Relaxed structures: amorphous Zr52Si33La15 oxide

A learned potential made each cell by melting and quenching, and DFT then relaxed it at 0 K.

A cell of the glass, with its volume free (La6O67Si11Zr18), relaxed in r2SCAN+rVV10:
102
Lattice="10.9562 0 0 0 10.9562 0 0 0 10.9562" pbc="T T T"
O 10.206 4.275 0.024
O 6.655 4.571 0.224
O 1.749 1.193 0.485
La 5.627 2.484 0.699
O 3.392 3.013 0.741
O 3.947 5.667 0.86
O 1.643 6.943 1.058
O 10.055 0.212 1.402
O 4.116 0.438 1.503
O 7.716 7.181 1.454
Si 10.249 4.15 1.634
Zr 5.9 5.801 1.631
O 3.639 8.379 1.598
Si 2.594 0.828 1.867
La 5.629 9.596 1.939
O 9.897 5.72 2.043
O 0.824 3.939 2.138
O 9.454 2.896 2.236
Zr 3.076 4.231 2.275
Si 2.543 7.457 2.31
O 6.717 1.083 2.39
O 1.682 10.571 2.522
O 5.043 4.049 2.619
Si 8.546 6.438 2.643
Zr 8.81 0.971 2.699
O 2.452 2.031 2.989
O 7.535 5.265 3.102
O 3.035 6.176 3.167
O 5.626 7.39 3.245
O 8.078 10.007 3.294
O 1.712 8.162 3.486
O 8.808 7.48 3.849
Si 1.203 9.681 3.782
Zr 0.547 2.645 3.911
O 10.58 9.452 3.932
O 4.826 10.533 4.05
Si 9.039 9.043 4.188
O 10.249 1.063 4.265
O 2.226 4.177 4.298
Zr 6.015 1.205 4.406
O 7.928 1.916 4.552
O 10.078 3.957 4.685
O 0.206 6.365 4.695
Si 5.389 7.325 4.857
Zr 2.19 6.305 5.115
O 1.996 10.091 5.122
O 3.798 7.732 5.22
O 5.254 2.853 5.349
La 7.405 4.243 5.32
O 5.945 8.719 5.545
Si 10.596 5.176 5.599
O 6.02 6.058 5.61
O 1.382 2.084 5.654
O 8.711 9.421 5.743
Zr 3.929 9.874 5.731
Zr 3.201 3.226 5.801
O 6.786 0.377 6.1
Zr 9.103 0.716 6.065
O 3.666 0.955 6.261
O 3.376 5.179 6.442
O 0.893 4.749 6.519
O 9.27 5.582 6.549
O 1.566 7.323 6.893
O 9.484 2.29 7.014
O 0.005 10.702 7.02
Zr 7.068 9.317 7.092
Zr 1.679 0.959 7.316
O 2.722 2.949 7.736
O 7.04 3.592 7.727
O 2.524 9.839 7.696
O 5.026 10.054 7.715
O 9.698 7.943 7.804
La 5.487 1.75 7.855
Zr 0.583 8.85 7.922
Si 9.436 6.381 8.009
Zr 2.016 5.622 8.108
O 8.108 10.762 8.177
O 6.87 8.031 8.516
O 10.704 5.599 8.682
Si 3.754 10.156 8.776
La 9.197 3.393 8.931
La 5.847 5.267 8.937
O 3.831 6.329 8.863
O 8.217 5.936 8.982
O 3.429 0.764 9.071
O 0.791 1.746 9.063
O 4.662 3.237 9.469
O 1.539 7.29 9.467
O 0.429 9.751 9.698
Si 7.87 0.189 9.753
O 6.515 1.051 9.912
Zr 2.608 2.731 9.871
O 1.797 4.59 9.901
O 3.893 9.212 10.027
O 9.105 1.219 10.078
Zr 7.75 7.781 10.354
Zr 0.045 0.433 10.624
Zr 3.457 7.299 10.582
O 9.727 7.464 10.634
Zr 0.213 6.214 10.717
O 7.734 9.806 10.689
O 5.744 7.245 10.914

A cell of the glass, with its volume free (La4O66Si12Zr18), relaxed in r2SCAN+rVV10:
100
Lattice="10.984 0 0 0 10.984 0 0 0 10.984" pbc="T T T"
O 1.146 8.138 0.055
O 7.982 2.567 0.431
O 1.347 10.821 0.541
Zr 1.96 6.379 0.551
O 9.102 0.031 0.747
O 8.418 8.04 0.762
O 3.859 9.301 0.812
O 4.918 2.318 1.049
Zr 6.556 3.897 1.053
La 10.455 9.2 1.128
O 7.998 5.418 1.213
O 2.489 4.524 1.418
O 2.275 1.889 1.868
Si 8.027 6.912 1.852
Si 1.607 0.415 2.006
O 0.434 6.322 2.037
O 3.235 7.062 2.135
La 7.566 0.692 2.192
O 5.429 5.048 2.214
Si 1.735 3.392 2.296
O 0.15 3.22 2.436
O 6.701 7.556 2.618
Zr 4.184 9.003 2.635
O 0.279 0.348 2.937
O 6.705 2.792 2.895
O 5.511 10.513 2.854
O 9.162 7.11 2.999
O 2.691 10.577 2.954
Zr 3.778 5.367 3.117
La 4.404 1.642 3.275
Si 10.741 6.911 3.388
O 0.266 8.502 3.487
O 2.633 3.635 3.632
Zr 10.446 2.191 4.205
Si 6.543 7.189 4.214
O 8.727 1.03 4.322
O 4.884 7.191 4.251
O 9.099 3.725 4.459
O 7.134 5.754 4.479
Zr 1.238 9.858 4.621
Zr 6.78 3.838 4.666
O 4.767 4.169 4.734
O 3.032 8.709 4.678
O 10.857 6.158 4.791
O 2.797 5.972 4.979
O 7.067 8.329 5.194
O 5.922 1.589 5.273
O 0.48 0.705 5.432
O 3.288 1.836 5.408
O 0.824 3.519 5.384
Si 3.606 7.338 5.391
Zr 2.767 3.932 5.877
Zr 10.103 4.727 5.974
Zr 7.99 1.23 6.327
Si 4.623 1.653 6.318
O 0.891 9.202 6.337
O 9.865 2.321 6.439
O 7.271 3.207 6.538
Si 7.585 8.821 6.66
O 7.272 10.411 6.718
O 8.553 5.684 6.767
Si 0.014 1.215 6.931
O 4.143 7.27 6.859
O 9.145 8.543 6.9
O 4.626 0.29 7.133
O 4.604 3.022 7.224
O 2.309 4.901 7.612
O 9.983 0.167 7.675
O 1.295 1.703 7.755
O 6.74 8.167 7.899
O 10.724 4.589 7.98
Zr 10.82 8.833 7.989
O 6.316 5.462 8.133
O 0.75 7.063 8.23
Si 7.98 5.627 8.255
O 7.663 1.544 8.408
Zr 6.386 3.257 8.435
Si 1.025 5.47 8.461
Zr 4.898 6.963 8.775
O 4.379 8.954 8.887
Zr 5.265 10.752 8.917
O 1.254 10.069 8.992
O 8.16 4.182 9.068
O 8.721 6.676 9.227
O 5.336 1.771 9.511
Zr 1.62 1.084 9.633
Zr 8.944 0.458 9.717
O 9.576 9.45 9.663
Zr 7.666 8.315 9.841
O 3.474 0.105 9.854
O 7.04 10.337 9.921
O 10.596 1.745 10.033
O 3.256 6.93 10.025
O 0.986 5.197 10.102
Zr 2.743 9.129 10.119
O 2.831 2.647 10.19
O 5.293 4.059 10.271
O 6.088 7.285 10.347
Si 4.393 2.661 10.529
La 9.888 3.937 10.578

A cell of the glass, with its volume free (La6O67Si11Zr18), relaxed in r2SCAN+rVV10:
102
Lattice="10.9451 0 0 0 10.9451 0 0 0 10.9451" pbc="T T T"
Zr 8.845 5.086 0.095
O 4.823 5.16 0.181
Si 2.312 3.25 0.274
O 9.83 6.977 0.467
O 0.277 9.101 0.476
O 1.101 2.275 0.563
Zr 0.595 0.312 0.877
O 7.172 4.552 1.103
O 5.856 1.926 1.175
O 3.529 7.466 1.272
Si 6.855 9.269 1.411
O 9.601 1.649 1.588
O 2.674 4.146 1.556
O 8.283 10.105 1.622
O 10.083 4.433 1.664
O 7.227 7.694 1.685
O 2.433 0.041 1.758
Si 10 3.016 2.428
La 5.776 5.915 2.402
La 9.923 8.283 2.462
O 5.662 9.682 2.458
O 10.687 10.529 2.641
O 1.212 6.863 2.664
Si 2.764 7.432 2.702
Si 5.767 1.873 2.787
Zr 1.581 4.749 3.116
O 0.483 2.866 3.209
Zr 8.957 0.434 3.359
O 6.939 0.912 3.418
O 4.416 1.184 3.434
O 5.717 3.38 3.459
O 3.468 6.163 3.508
O 8.839 2.853 3.604
O 3.01 8.735 3.601
Zr 2.582 10.743 3.769
O 8.118 9.437 4.198
O 7.3 5.548 4.412
Zr 6.03 9.957 4.421
O 2.666 3.977 4.558
O 9.758 7.019 4.601
O 0.275 4.921 4.761
O 5.935 7.984 4.801
O 0.96 9.967 4.783
O 2.322 1.42 4.975
Zr 4.046 2.616 5.04
Zr 7.515 3.612 5.032
O 9.563 0.758 5.282
Zr 7.817 7.41 5.256
O 4.169 10.389 5.453
Si 10.787 6.212 5.577
O 6.127 2.223 5.681
La 0.397 2.625 5.69
La 3.365 6.461 5.942
O 1.098 7.222 5.912
O 4.612 4.519 6.123
O 9.147 3.591 6.272
O 6.783 10.629 6.343
Zr 0.541 9.198 6.435
O 9.342 8.757 6.614
O 3.976 2.049 7.033
O 8.033 6.495 6.966
Si 3.812 9.897 6.978
Zr 8.733 10.817 6.964
O 10.407 5.772 7.114
O 4.396 8.366 7.062
O 6.903 4.121 7.166
O 1.804 4.284 7.295
O 2.264 9.67 7.263
Zr 5.955 1.239 7.51
Si 5.463 4.712 7.481
O 10.869 10.803 7.623
O 5.392 6.275 7.811
O 7.972 1.389 7.97
Zr 8.704 4.701 7.983
O 1.226 1.892 8.232
O 6.713 8.506 8.226
O 4.566 10.7 8.159
Si 5.307 7.825 8.319
Zr 2.888 3.014 8.403
O 2.736 6.48 8.429
Zr 8.62 7.969 8.467
Zr 0.918 5.641 8.667
O 4.844 3.946 8.754
Si 0.661 0.536 8.937
O 8.698 9.918 8.93
O 10.753 7.704 9.003
O 10.225 4.591 9.468
O 8.161 6.24 9.464
O 5.885 1.546 9.572
O 4.563 7.983 9.735
O 7.774 3.652 9.764
O 1.83 10.856 9.897
O 10.43 0.742 10.046
O 2.123 4.347 9.966
La 8.074 0.668 10.391
Zr 3.431 6.446 10.426
O 3.536 2.408 10.491
Zr 5.901 3.46 10.639
O 1.364 6.674 10.642
Si 0.124 7.718 10.621
La 4.22 10.898 10.691
O 6.358 9.883 10.931

A cell of the glass, with its volume free (La4O66Si12Zr18), relaxed in r2SCAN+rVV10:
100
Lattice="10.8921 0 0 0 10.8921 0 0 0 10.8921" pbc="T T T"
Zr 8.744 0.045 0.297
O 2.024 1.331 0.317
O 6.571 0.397 0.353
Si 3.002 0.102 0.56
O 4.959 9.018 0.713
O 9.596 8.973 0.706
Si 4.633 4.95 0.81
Si 7.561 5.778 0.769
O 10.714 3.538 0.912
O 2.276 9.593 0.866
O 4.311 3.438 1.29
O 6.073 5.401 1.335
O 1.187 7.412 1.283
O 10.342 1.091 1.388
O 3.526 5.975 1.439
O 3.975 0.521 1.809
Zr 3.598 8.171 1.923
Si 10.043 2.547 2.012
O 8.513 6.205 2.01
Zr 5.98 10.374 2.07
O 8.06 10.455 2.174
O 8.424 2.582 2.279
O 6.66 8.464 2.619
Zr 8.676 8.458 2.604
Si 0.932 7.353 2.872
O 6.11 1.469 3.033
Zr 4.115 2.171 2.993
O 2.292 3.217 3.232
O 1.424 5.903 3.379
O 1.952 8.539 3.431
O 4.436 9.447 3.369
O 10.591 2.969 3.52
O 10.364 7.555 3.51
Si 7.486 2.171 3.55
Zr 3.285 5.26 3.671
O 4.402 6.92 3.668
O 1.255 0.848 3.768
Si 1.14 2.418 4.096
La 8.967 5.214 4.203
O 7.283 3.56 4.322
O 4.53 3.744 4.295
O 9.017 9.594 4.376
O 7.861 7.281 4.503
Zr 5.895 8.114 4.518
Zr 2.323 10.237 4.625
O 3.67 1.127 4.738
O 8.121 1.221 4.728
Si 8.187 10.596 5.342
O 6.59 10.078 5.447
O 2.734 5.114 5.637
O 1.391 2.784 5.683
O 10.843 5.577 5.811
La 10.049 8.114 6.005
O 0.826 10.043 5.977
O 5.658 2.063 6.135
Zr 3.667 2.973 6.085
O 3.565 9.618 6.099
O 9.316 3.22 6.227
O 7.4 5.162 6.256
O 5.81 7.281 6.299
Si 1.477 5.865 6.411
Zr 7.33 3.16 6.505
O 1.609 7.471 6.486
O 9.027 10.561 6.727
Zr 4.952 0.158 6.759
Si 6.915 6.447 7.107
Zr 0.024 3.528 7.287
O 3.418 1.462 7.395
O 8.228 7.291 7.572
O 4.458 3.999 7.7
O 1.322 5.072 7.822
Zr 0.058 10.656 7.803
Zr 2.952 8.405 7.891
O 3.693 6.517 7.999
O 0.208 1.735 8.176
O 4.815 9.2 8.211
O 5.871 0.697 8.443
O 10.329 8.785 8.394
O 7.431 3.269 8.502
Si 4.673 5.407 8.506
O 6.211 5.88 8.461
O 1.765 9.889 8.685
O 9.963 4 9.089
Zr 8.754 7.889 9.492
La 3.881 2.362 9.558
O 1.771 3.295 9.672
Si 8.522 3.447 9.678
O 2.094 7.577 9.664
O 7.852 9.705 9.667
Zr 5.799 10.068 9.725
O 10.634 10.823 10.003
O 4.405 4.921 10.076
O 10.386 6.961 10.148
O 3.959 0.112 10.16
Zr 0.303 2.005 10.34
O 8.92 1.973 10.257
La 1.156 5.449 10.364
Zr 0.695 8.802 10.397
O 7.399 7.045 10.685
O 8.029 4.458 10.838

A cell of the glass, with its volume free (La6O67Si11Zr18), relaxed in r2SCAN+rVV10:
102
Lattice="11.1012 0 0 0 11.1012 0 0 0 11.1012" pbc="T T T"
O 6.253 6.722 0.125
O 7.749 1.767 0.201
O 0.185 6.39 0.272
O 9.72 3.601 0.541
O 2.553 5.098 0.578
Si 3.418 3.723 0.67
O 8.114 8.651 0.657
O 2.149 9.298 0.721
O 4.952 4.274 0.829
Si 3.694 9.735 0.798
O 6.601 10.603 0.758
Zr 8.652 10.774 1.041
O 10.497 9.679 1.129
La 8.65 6.336 1.158
O 1.25 0.703 1.329
Zr 0.253 2.746 1.313
O 4.74 8.589 1.311
Si 1.26 5.779 1.376
O 3.937 11.054 1.771
O 9.808 1.346 1.939
O 2.912 2.797 1.897
O 0.592 4.531 2.148
O 1.953 6.928 2.267
La 4.463 6.469 2.477
Zr 2.465 0.993 2.825
La 0.569 8.786 2.909
O 8.223 10.607 2.978
O 7.009 6.144 3.087
O 10.203 6.891 3.057
La 5.88 10.151 3.285
Si 10.186 1.23 3.493
O 0.576 1.97 3.58
O 4.287 8.446 3.925
O 1.908 10.433 4.028
O 3.434 5.265 4.093
O 7.445 8.445 4.154
O 10.466 10.904 4.17
O 9.656 4.563 4.408
O 9.152 1.959 4.533
Si 7.232 6.879 4.513
O 4.064 0.247 4.662
Zr 10.374 6.386 4.948
Zr 8.749 9.938 4.966
O 3.043 2.529 5.074
O 10.217 8.513 5.114
Zr 3.122 9.23 5.279
O 6.911 10.745 5.339
Si 9.257 3.366 5.361
O 5.886 6.631 5.432
O 1.51 7.984 5.44
O 8.381 6.501 5.637
Zr 2.983 4.523 5.717
Si 4.029 1.411 5.81
O 0.86 5.189 5.922
La 0.923 0.963 5.975
O 5.531 1.779 6.159
O 7.967 3.61 6.281
O 10.531 3.077 6.415
O 4.954 4.307 6.54
Si 5.376 5.855 6.749
O 4.618 9.623 6.736
O 8.131 9.047 6.831
O 10.236 10.654 6.837
Zr 0.229 8.852 6.925
O 3.843 6.5 6.95
O 1.934 10.006 7.018
O 3.177 1.108 7.198
Si 0.384 4.224 7.185
O 10.212 7.173 7.345
Zr 6.5 10.279 7.261
Zr 6.718 2.634 7.457
O 1.845 3.541 7.507
O 7.747 0.849 7.646
Zr 8.126 7.317 7.842
O 6.447 5.997 7.98
O 0.375 1.446 8.187
O 1.662 6.569 8.394
Zr 9.607 0.958 8.512
O 10.738 4.808 8.454
Si 3.23 6.813 8.498
Zr 3.56 10.29 8.466
O 5.348 0.308 8.614
O 3.522 8.33 8.896
O 6.772 8.768 8.879
Zr 2.034 2.18 9.139
O 8.831 2.73 9.153
O 5.963 3.213 9.186
O 0.259 8.831 9.212
Zr 10.963 6.646 9.346
O 4.039 5.764 9.412
O 8.938 6.887 9.62
O 2.165 0.19 9.678
Zr 5.762 5.054 10.154
O 9.862 0.087 10.253
O 3.552 2.796 10.425
O 4.414 10.11 10.489
O 0.925 2.815 10.566
Si 8.488 3.117 10.718
Zr 0.614 10.192 10.721
La 5.508 1.285 10.753
O 7.624 4.5 10.824
Zr 6.331 8.712 10.867

A cell of the glass, with its volume free (La6O67Si11Zr18), relaxed in r2SCAN+rVV10:
102
Lattice="11.0282 0 0 0 11.0282 0 0 0 11.0282" pbc="T T T"
Si 0.494 2.88 0.136
O 6.257 3.598 0.336
Zr 2.014 5.321 0.29
O 3.915 4.2 0.49
O 0.579 6.749 0.522
O 6.074 7.865 0.601
Zr 8.304 3.45 0.656
O 10.69 10.174 0.67
O 7.738 10.052 0.767
Zr 3.814 0.129 0.901
O 10.136 2.443 0.863
O 3.5 9.113 1.009
Zr 9.206 0.424 1.207
O 5.704 1.007 1.189
O 1.441 3.568 1.248
Si 5.178 4.111 1.477
O 2.341 0.96 1.69
O 8.565 5.078 1.815
Zr 4.498 7.376 1.783
O 5.508 5.576 2.097
O 2.687 5.992 2.236
O 7.98 2.02 2.337
O 9.509 7.443 2.324
La 0.948 8.306 2.611
O 5.183 3.166 2.802
O 10.135 0.581 2.959
Si 9.046 6.051 3.031
O 4.585 10.855 3.121
Zr 6.135 1.302 3.151
O 5.912 8.494 3.251
O 3.491 8.295 3.449
La 1.539 1.554 3.647
O 10.263 5.328 3.782
Si 2.396 5.589 3.804
Si 4.667 9.382 3.819
O 1.541 4.198 4.012
O 1.633 10.188 4.037
O 7.486 11.014 3.974
O 7.887 6.337 4.115
Zr 8.951 1.453 4.345
O 10.424 9.029 4.35
O 1.521 6.806 4.409
La 6.046 4.89 4.451
O 10.487 2.824 4.631
O 3.777 5.515 4.631
La 8.078 8.69 4.644
Si 0.053 4.334 4.739
O 7.266 2.646 4.772
O 3.286 1.992 5.136
Si 0.531 9.853 5.181
O 4.642 9.532 5.435
O 11.009 0.302 5.668
La 3.33 7.463 6.071
O 5.59 1.254 6.261
O 0.161 4.758 6.257
O 5.697 6.638 6.294
O 8.732 1.138 6.436
O 1.2 8.923 6.363
Si 4.026 1.727 6.498
O 6.391 4.222 6.7
O 7.11 9.343 6.675
O 9.555 8.552 6.851
Zr 7.199 2.364 7.013
Zr 5.388 10.176 7.23
O 3.589 0.384 7.391
Zr 10.595 1.315 7.41
Si 6.269 5.691 7.454
O 1.776 6.433 7.59
O 3.797 2.835 7.704
O 1.084 2.626 7.763
O 9.025 3.455 7.841
Zr 0.197 7.784 7.754
O 7.821 5.96 7.898
O 1.069 0.122 8.105
Zr 0.978 4.637 8.135
O 4.344 8.708 8.126
Zr 8.494 9.629 8.205
O 6.871 0.168 8.42
Si 8.913 4.931 8.532
O 10.278 5.899 8.498
O 6.275 2.712 8.845
O 5.331 5.53 8.756
O 9.73 0.156 8.862
Zr 2.507 1.408 8.878
O 1.538 8.528 9.257
O 10.143 8.673 9.333
O 2.646 4.478 9.388
Zr 4.601 3.851 9.524
O 7.535 8.588 9.653
Zr 3.424 8.625 9.931
Zr 0.472 10.258 9.865
O 0.286 4.165 10.146
O 8.593 4.804 10.135
Zr 6.273 1.141 10.165
O 4.166 1.705 10.181
O 2.636 10.622 10.152
O 0.951 1.574 10.313
O 5.419 10.107 10.393
O 8.113 1.586 10.752
O 3.488 6.846 10.918
Si 6.682 9.16 10.926
La 9.413 7.039 10.997
